Relaxed structures: P63/mmc Zr(0001) on F-43m InP(111)A

7 cells of Zr(0001) on 4 of InP(111)A, with [1-540] along [10-1]; the film is strained by −2.8% and −2.8% in the plane and +1.9% along its normal. The learned potential PET-MAD placed the film on the substrate, for up to three pairs of terminations. DFT then relaxed up to 6 Å on each side of the interface, with the rest of the substrate held and the rest of the film rigid, and the same atoms of each slab alone.

The interface (28 In, 28 P and 35 Zr atoms), relaxed in r2SCAN+rVV10:
91
Lattice="8.3241 0 0 4.162 7.2089 0 0 0 48" pbc="T T F"
In 2.091 1.187 6.68
P 10.403 6.005 7.758
P 4.055 2.339 7.975
P 8.444 2.329 7.967
P 6.247 6.134 7.979
In 6.249 3.601 8.491
In 10.407 3.769 8.901
In 8.472 7.127 8.906
In 12.339 7.119 8.902
P 6.243 3.603 11.186
P 2.084 3.61 11.431
P 4.159 7.205 11.43
P 8.328 7.207 11.432
In 2.081 1.202 12.199
In 6.243 1.202 12.199
In 4.162 4.806 12.199
In 8.324 4.806 12.199
P 2.081 1.202 14.748
P 6.243 1.202 14.748
P 4.162 4.806 14.748
P 8.324 4.806 14.748
In 4.162 2.403 15.598
In 8.324 2.403 15.598
In 6.243 6.007 15.598
In 10.405 6.007 15.598
P 4.162 2.403 18.146
P 8.324 2.403 18.146
P 6.243 6.007 18.146
P 10.405 6.007 18.146
In 0 0 18.996
In 4.162 0 18.996
In 2.081 3.604 18.996
In 6.243 3.604 18.996
P 0 0 21.545
P 4.162 0 21.545
P 2.081 3.604 21.545
P 6.243 3.604 21.545
In 2.081 1.202 22.394
In 6.243 1.202 22.394
In 4.162 4.806 22.394
In 8.324 4.806 22.394
P 2.094 1.125 24.908
P 8.358 4.839 24.894
P 6.34 1.298 24.996
P 4.038 4.827 25
In 6.218 5.919 25.734
In 4.14 2.387 25.75
In 8.48 2.482 25.867
In 10.307 6.132 25.933
In 4.128 1.753 28.442
In 6.55 5.348 28.419
In 9.325 3.158 28.51
P 9.6 6.41 28.599
P 6.613 2.752 29.037
P 1.402 0.503 29.248
P 4.03 4.898 29.312
Zr 7.229 0.521 30.04
Zr 8.177 6.935 30.752
Zr 10.53 4.88 31.008
Zr 7.621 3.842 31.136
Zr 1.907 1.906 31.244
Zr 4.776 2.922 31.155
Zr 5.352 5.966 31.318
Zr 5.396 0.98 33.42
Zr 8.235 1.966 33.473
Zr 8.856 5.142 33.594
Zr 11.75 6.242 33.579
Zr 2.457 0.093 33.702
Zr 2.974 3.208 33.723
Zr 5.935 4.128 33.8
Zr 7.149 0.764 36.313
Zr 1.798 1.794 36.313
Zr 4.771 2.824 36.313
Zr 7.744 3.854 36.313
Zr 10.717 4.884 36.313
Zr 5.366 5.914 36.313
Zr 8.338 6.944 36.313
Zr 2.389 0.077 38.953
Zr 5.362 1.107 38.953
Zr 8.335 2.136 38.953
Zr 2.984 3.166 38.953
Zr 5.957 4.196 38.953
Zr 8.929 5.226 38.953
Zr 11.902 6.256 38.953
Zr 7.144 0.752 41.419
Zr 1.792 1.782 41.419
Zr 4.765 2.812 41.419
Zr 7.738 3.841 41.419
Zr 10.711 4.871 41.419
Zr 5.36 5.901 41.419
Zr 8.333 6.931 41.419

The slab of F-43m InP(111)A alone (28 In and 28 P atoms), relaxed in r2SCAN+rVV10:
56
Lattice="8.3241 0 0 4.162 7.2089 0 0 0 35.84" pbc="T T F"
In 2.091 1.187 7.001
P 10.403 6.005 8.079
P 4.055 2.339 8.296
P 8.444 2.329 8.288
P 6.247 6.134 8.3
In 6.249 3.601 8.812
In 10.407 3.769 9.222
In 8.472 7.127 9.227
In 12.339 7.119 9.223
P 6.243 3.603 11.507
P 2.084 3.61 11.752
P 4.159 7.205 11.751
P 8.328 7.207 11.753
In 2.081 1.202 12.521
In 6.243 1.202 12.521
In 4.162 4.806 12.521
In 8.324 4.806 12.521
P 2.081 1.202 15.069
P 6.243 1.202 15.069
P 4.162 4.806 15.069
P 8.324 4.806 15.069
In 4.162 2.403 15.919
In 8.324 2.403 15.919
In 6.243 6.007 15.919
In 10.405 6.007 15.919
P 4.162 2.403 18.468
P 8.324 2.403 18.468
P 6.243 6.007 18.468
P 10.405 6.007 18.468
In 0 0 19.317
In 4.162 0 19.317
In 2.081 3.604 19.317
In 6.243 3.604 19.317
P 0 0 21.866
P 4.162 0 21.866
P 2.081 3.604 21.866
P 6.243 3.604 21.866
In 2.081 1.202 22.715
In 6.243 1.202 22.715
In 4.162 4.806 22.715
In 8.324 4.806 22.715
P 2.074 1.199 25.258
P 6.25 1.202 25.258
P 4.164 4.816 25.258
P 8.328 4.81 25.278
In 4.16 2.404 26.075
In 8.323 2.388 26.159
In 6.228 6.017 26.159
In 10.424 6.021 26.163
P 8.315 2.116 28.742
P 4.155 2.403 28.679
P 5.988 6.147 28.741
P 10.681 6.17 28.747
In 6.392 3.693 28.831
In 10.244 3.706 28.833
In 8.329 7.025 28.833

The strained slab of P63/mmc Zr(0001) alone (35 Zr atoms), relaxed in r2SCAN+rVV10:
35
Lattice="8.3241 0 0 4.162 7.2089 0 0 0 24" pbc="T T F"
Zr 7.124 0.791 6.852
Zr 1.773 1.819 6.851
Zr 4.745 2.849 6.85
Zr 7.719 3.88 6.854
Zr 10.69 4.91 6.852
Zr 5.34 5.94 6.854
Zr 8.314 6.969 6.852
Zr 2.382 0.037 9.319
Zr 5.354 1.067 9.319
Zr 8.328 2.096 9.319
Zr 2.975 3.127 9.318
Zr 5.947 4.156 9.319
Zr 8.921 5.187 9.32
Zr 11.893 6.217 9.32
Zr 7.116 0.757 12.003
Zr 1.765 1.787 12.003
Zr 4.738 2.817 12.003
Zr 7.711 3.847 12.003
Zr 10.684 4.877 12.003
Zr 5.333 5.907 12.003
Zr 8.306 6.936 12.003
Zr 2.356 0.07 14.643
Zr 5.329 1.099 14.643
Zr 8.302 2.129 14.643
Zr 2.951 3.159 14.643
Zr 5.924 4.189 14.643
Zr 8.896 5.219 14.643
Zr 11.869 6.249 14.643
Zr 7.111 0.745 17.109
Zr 1.76 1.774 17.109
Zr 4.732 2.804 17.109
Zr 7.705 3.834 17.109
Zr 10.678 4.864 17.109
Zr 5.327 5.894 17.109
Zr 8.3 6.924 17.109

The interface (28 In, 28 P and 35 Zr atoms), relaxed in r2SCAN+rVV10:
91
Lattice="8.3241 0 0 4.162 7.2089 0 0 0 48" pbc="T T F"
P 4.209 2.432 6.736
P 8.28 2.431 6.733
P 6.242 5.951 6.733
In 0.385 0.223 7.834
In 3.786 0.215 7.827
In 2.081 3.165 7.833
In 6.245 3.604 7.809
P 10.407 3.626 10.344
P 8.344 7.197 10.343
P 12.468 7.197 10.344
P 6.245 3.603 10.371
In 2.082 1.201 11.209
In 6.243 1.217 11.194
In 4.178 4.798 11.194
In 8.311 4.798 11.194
P 2.081 1.202 13.75
P 6.243 1.202 13.75
P 4.162 4.806 13.75
P 8.324 4.806 13.75
In 4.162 2.403 14.599
In 8.324 2.403 14.599
In 6.243 6.007 14.599
In 10.405 6.007 14.599
P 4.162 2.403 17.148
P 8.324 2.403 17.148
P 6.243 6.007 17.148
P 10.405 6.007 17.148
In 0 0 17.998
In 4.162 0 17.998
In 2.081 3.604 17.998
In 6.243 3.604 17.998
P 0 0 20.546
P 4.162 0 20.546
P 2.081 3.604 20.546
P 6.243 3.604 20.546
In 2.081 1.202 21.396
In 6.243 1.202 21.396
In 4.162 4.806 21.396
In 8.324 4.806 21.396
P 2.081 1.202 23.945
P 6.243 1.202 23.945
P 4.162 4.806 23.945
P 8.324 4.806 23.945
In 4.158 2.402 24.714
In 8.319 2.406 24.824
In 6.256 5.999 24.817
In 10.404 6.015 24.813
P 3.978 2.373 27.208
P 10.522 6.107 27.338
P 8.312 2.396 27.428
P 6.385 5.891 27.394
In 4.251 0.069 28.217
In 6.031 3.397 28.219
In 10.397 3.718 28.327
In 4.361 7.19 28.387
P 4.249 4.852 29.887
Zr 8.191 2.555 30.261
Zr 7.027 5.517 30.322
Zr 2.703 1.354 30.882
Zr 5.67 0.124 30.972
Zr 5.342 3.156 31.344
Zr 10.506 4.435 31.312
Zr 4.428 6.795 31.464
Zr 8.348 4.149 33.279
Zr 7.985 7.18 33.396
Zr 1.046 1.323 33.616
Zr 6.409 1.828 33.638
Zr 3.388 3.022 33.733
Zr 5.696 5.157 33.663
Zr 10.918 6.102 33.819
Zr 5.714 0.301 36.285
Zr 2.741 1.331 36.285
Zr 8.093 2.361 36.285
Zr 5.12 3.391 36.285
Zr 10.471 4.421 36.285
Zr 7.498 5.451 36.285
Zr 4.525 6.481 36.285
Zr 0.954 0.989 38.926
Zr 6.305 2.019 38.926
Zr 3.332 3.049 38.926
Zr 8.684 4.079 38.926
Zr 5.711 5.109 38.926
Zr 11.062 6.139 38.926
Zr 8.089 7.168 38.926
Zr 5.709 0.314 41.392
Zr 2.736 1.344 41.392
Zr 8.087 2.374 41.392
Zr 5.114 3.404 41.392
Zr 10.465 4.434 41.392
Zr 7.492 5.463 41.392
Zr 4.52 6.493 41.392

The slab of F-43m InP(111)A alone (28 In and 28 P atoms), relaxed in r2SCAN+rVV10:
56
Lattice="8.3241 0 0 4.162 7.2089 0 0 0 38.4" pbc="T T F"
P 4.209 2.432 7.582
P 8.28 2.431 7.579
P 6.242 5.951 7.579
In 0.385 0.223 8.68
In 3.786 0.215 8.672
In 2.081 3.165 8.679
In 6.245 3.604 8.655
P 6.245 3.603 11.216
P 10.407 3.626 11.189
P 8.344 7.197 11.188
P 12.468 7.197 11.19
In 6.243 1.217 12.04
In 4.178 4.798 12.04
In 8.311 4.798 12.039
In 2.082 1.201 12.055
P 2.081 1.202 14.595
P 6.243 1.202 14.595
P 4.162 4.806 14.595
P 8.324 4.806 14.595
In 4.162 2.403 15.445
In 8.324 2.403 15.445
In 6.243 6.007 15.445
In 10.405 6.007 15.445
P 4.162 2.403 17.994
P 8.324 2.403 17.994
P 6.243 6.007 17.994
P 10.405 6.007 17.994
In 0 0 18.843
In 4.162 0 18.843
In 2.081 3.604 18.843
In 6.243 3.604 18.843
P 0 0 21.392
P 4.162 0 21.392
P 2.081 3.604 21.392
P 6.243 3.604 21.392
In 2.081 1.202 22.242
In 6.243 1.202 22.242
In 4.162 4.806 22.242
In 8.324 4.806 22.242
P 2.081 1.202 24.79
P 6.243 1.202 24.79
P 4.162 4.806 24.79
P 8.324 4.806 24.79
In 4.167 2.406 25.555
In 8.319 2.406 25.564
In 6.243 6.001 25.564
In 10.404 6.007 25.904
P 4.123 2.385 28.071
P 8.341 2.4 28.085
P 6.244 6.032 28.085
In 6.226 3.6 28.332
P 10.412 6.015 28.698
In 0.224 0.135 29.284
In 3.947 0.123 29.283
In 2.076 3.362 29.283
P 2.087 1.209 30.878
